Relaxed surfaces of YAlB2O6 (R-3)

Miller indices refer to the conventional cell with roughly a = 4.7 Å, c = 15.0 Å. A slab's termination, or an adsorbate's site, needn't be the most stable one. Unless it was free, the lattice is the bulk crystal's, which may come from another functional.

A (0001) slab (6 Al, 12 B, 36 O and 6 Y atoms), relaxed in r2SCAN:
60
Lattice="4.7004 0 0 0 8.1414 0 0 0 30.5639" pbc="T T F"
O 3.216 7.524 6.906
B 2.613 6.833 7.914
Al 4.665 7.63 7.909
O 1.299 6.508 8.077
O 0.565 0.985 8.586
O 3.285 2.299 8.617
B 4.602 2.255 8.745
O 3.529 6.587 8.957
O 0.679 3.263 9.246
Y 2.097 1.603 10.213
Y 0.114 5.231 10.161
O 4.202 1.278 11.527
O 1.861 5.368 11.543
O 1.392 7.974 11.522
O 3.734 3.903 11.62
O 3.931 7.015 11.63
B 0.013 8.128 11.605
B 2.385 4.113 11.728
O 1.552 3.037 11.8
Al 2.38 6.822 12.686
Al 4.692 2.7 12.779
B 2.354 1.352 13.826
B 4.697 5.449 13.813
O 3.327 5.604 13.848
O 0.835 6.54 13.841
O 2.893 0.094 13.85
O 0.99 1.52 13.884
O 3.191 2.442 13.89
O 0.521 4.178 13.895
Y 0 0 15.282
Y 2.35 4.071 15.282
O 3.866 1.601 16.722
O 1.373 2.537 16.715
O 4.18 3.963 16.669
O 1.509 5.699 16.674
O 3.711 6.621 16.68
B 2.347 6.789 16.738
O 1.807 8.047 16.714
B 0.003 2.693 16.751
Al 0.009 5.441 17.785
Al 2.321 1.32 17.877
B 2.316 4.028 18.836
O 3.148 5.104 18.764
O 0.77 1.127 18.934
O 0.966 4.238 18.944
B 4.687 0.013 18.959
O 3.308 0.167 19.042
O 2.84 2.773 19.021
O 0.499 6.863 19.037
Y 4.586 2.91 20.403
Y 2.603 6.538 20.351
O 4.021 4.878 21.318
O 1.172 1.554 21.607
B 0.098 5.887 21.819
O 1.415 5.842 21.947
O 4.136 7.156 21.978
O 3.401 1.633 22.487
B 2.087 1.308 22.65
Al 0.035 0.512 22.655
O 1.484 0.618 23.658

A (10-14) slab (6 Al, 12 B, 36 O and 6 Y atoms), relaxed in r2SCAN with the first 20 atoms held:
60
Lattice="4.7004 0 0 0 7.4395 0 0 0 31.1593" pbc="T T F"
O 4.166 5.503 13.218
O 0.829 1.713 13.541
B 0 6.46 14.049
Al 2.35 0.75 14.188
O 3.336 2.389 14.175
Y 2.35 4.47 14.188
O 1.364 6.551 14.2
B 0 2.479 14.327
O 3.871 7.227 14.834
O 0.535 3.437 15.157
O 1.815 1.033 16.002
O 3.179 4.683 16.325
B 2.35 1.99 16.833
Y 0 0 16.972
O 3.714 2.081 16.984
Al 0 3.72 16.972
O 0.986 5.358 16.959
B 2.35 5.449 17.111
O 1.521 2.757 17.618
O 2.885 6.406 17.941
O 4.29 6.803 7.867
O 1.055 3.287 7.994
B 0.092 0.475 8.441
O 1.486 0.668 8.48
O 3.46 3.849 8.545
Y 2.384 5.917 8.612
B 0.134 3.952 8.725
Al 2.377 2.309 8.786
O 3.974 1.353 9.174
O 0.601 4.875 9.665
O 1.872 2.465 10.549
O 3.163 6.19 10.721
B 2.366 3.489 11.335
Y 4.64 1.49 11.398
Al 0.01 5.22 11.397
O 0.973 6.879 11.373
O 3.726 3.597 11.452
B 2.336 6.947 11.527
O 1.53 4.269 12.082
O 2.889 0.43 12.382
O 4.161 4.039 18.777
O 0.82 0.201 19.077
B 0.014 4.962 19.632
O 3.325 0.873 19.707
B 4.685 0.981 19.825
Y 2.411 2.98 19.761
O 1.378 5.03 19.787
Al 2.34 6.689 19.762
O 3.887 5.719 20.438
O 0.478 2.005 20.61
O 1.749 7.034 21.495
O 3.077 3.116 21.986
B 2.216 0.517 22.434
Al 4.673 2.161 22.374
Y 4.666 5.992 22.547
O 3.591 0.62 22.614
O 0.865 3.801 22.679
B 2.258 3.995 22.718
O 1.295 1.183 23.165
O 2.761 5.106 23.293
